Relaxed structures: Pm-3m ZrRu(110) on F-43m LuNiSb(110)

2 cells of ZrRu(110) on 1 of LuNiSb(110), with [1-10] along [1-10]; the film is strained by −4.8% and −4.8% in the plane and +4.3% along its normal. The learned potential PET-MAD placed the film on the substrate, for up to three pairs of terminations. DFT then relaxed up to 6 Å on each side of the interface, with the rest of the substrate held and the rest of the film rigid, and the same atoms of each slab alone.

The interface (11 Lu, 11 Ni, 10 Ru, 11 Sb and 10 Zr atoms), relaxed in r2SCAN+rVV10:
53
Lattice="4.3831 0 0 0 6.1986 0 0 0 48" pbc="T T F"
Sb 4.383 3.116 6.971
Lu 0 0.015 7.058
Ni 2.192 4.602 7.207
Sb 2.191 0.011 9.247
Lu 2.191 3.095 9.236
Ni 0 1.529 9.261
Sb 0 3.094 11.445
Ni 2.191 4.648 11.44
Lu 0 6.194 11.447
Sb 2.192 0 13.631
Ni 0 1.55 13.631
Lu 2.192 3.099 13.631
Lu 0 0 15.822
Sb 0 3.099 15.822
Ni 2.192 4.649 15.822
Sb 2.192 0 18.014
Ni 0 1.55 18.014
Lu 2.192 3.099 18.014
Lu 0 0 20.205
Sb 0 3.099 20.205
Ni 2.192 4.649 20.205
Sb 2.192 0 22.397
Ni 0 1.55 22.397
Lu 2.192 3.099 22.397
Sb 0 3.094 24.581
Ni 2.192 4.641 24.588
Lu 0 6.185 24.58
Ni 0 1.548 26.734
Lu 2.192 3.088 26.778
Sb 2.192 6.195 26.769
Lu 0 0.031 28.942
Sb 0 3.084 28.942
Ni 2.192 4.66 29.058
Zr 2.192 3.138 31.163
Zr 2.192 0.064 31.397
Ru 0 1.629 31.368
Ru 0 4.729 31.411
Ru 2.192 1.613 33.727
Zr 0 3.148 33.692
Ru 2.192 4.686 33.7
Zr 0 0.047 33.765
Zr 2.192 0.044 36.114
Ru 0 1.593 36.114
Zr 2.192 3.143 36.114
Ru 0 4.693 36.114
Ru 2.191 1.592 38.52
Ru 2.191 4.692 38.52
Zr 4.382 0.042 38.551
Zr 4.382 3.141 38.551
Ru 4.379 1.591 40.705
Ru 4.379 4.691 40.705
Zr 2.188 0.043 41.025
Zr 2.188 3.143 41.025

The slab of F-43m LuNiSb(110) alone (11 Lu, 11 Ni and 11 Sb atoms), relaxed in r2SCAN+rVV10:
33
Lattice="4.3831 0 0 0 6.1986 0 0 0 35.84" pbc="T T F"
Sb 4.383 3.116 6.878
Lu 0 0.015 6.965
Ni 2.192 4.602 7.114
Lu 2.191 3.095 9.144
Sb 2.191 0.011 9.154
Ni 0 1.529 9.169
Ni 2.191 4.648 11.348
Sb 0 3.094 11.352
Lu 0 6.194 11.355
Sb 2.192 0 13.538
Ni 0 1.55 13.538
Lu 2.192 3.099 13.538
Lu 0 0 15.73
Sb 0 3.099 15.73
Ni 2.192 4.649 15.73
Sb 2.192 0 17.921
Ni 0 1.55 17.921
Lu 2.192 3.099 17.921
Lu 0 0 20.113
Sb 0 3.099 20.113
Ni 2.192 4.649 20.113
Sb 2.192 0 22.304
Ni 0 1.55 22.304
Lu 2.192 3.099 22.304
Sb 0 3.095 24.493
Ni 2.192 4.653 24.483
Lu 0 6.187 24.491
Sb 2.192 0.019 26.682
Ni 0 1.494 26.663
Lu 2.192 3.097 26.697
Ni 2.192 4.619 28.677
Lu 0 6.186 28.829
Sb 0 3.096 28.973

The strained slab of Pm-3m ZrRu(110) alone (10 Ru and 10 Zr atoms), relaxed in r2SCAN+rVV10:
20
Lattice="4.3831 0 0 0 6.1986 0 0 0 23.04" pbc="T T F"
Zr 2.193 0.023 6.628
Zr 2.193 3.122 6.628
Ru 0.001 1.573 6.928
Ru 0.001 4.672 6.928
Zr 0.001 0.023 9.109
Ru 2.193 1.572 9.147
Zr 0.001 3.122 9.109
Ru 2.193 4.672 9.147
Zr 2.193 0.023 11.519
Ru 0.002 1.573 11.519
Zr 2.193 3.123 11.519
Ru 0.002 4.672 11.519
Ru 2.193 1.572 13.925
Ru 2.193 4.671 13.925
Zr 0.001 0.021 13.956
Zr 0.001 3.121 13.956
Ru 4.381 1.571 16.11
Ru 4.381 4.67 16.11
Zr 2.19 0.023 16.43
Zr 2.19 3.122 16.43
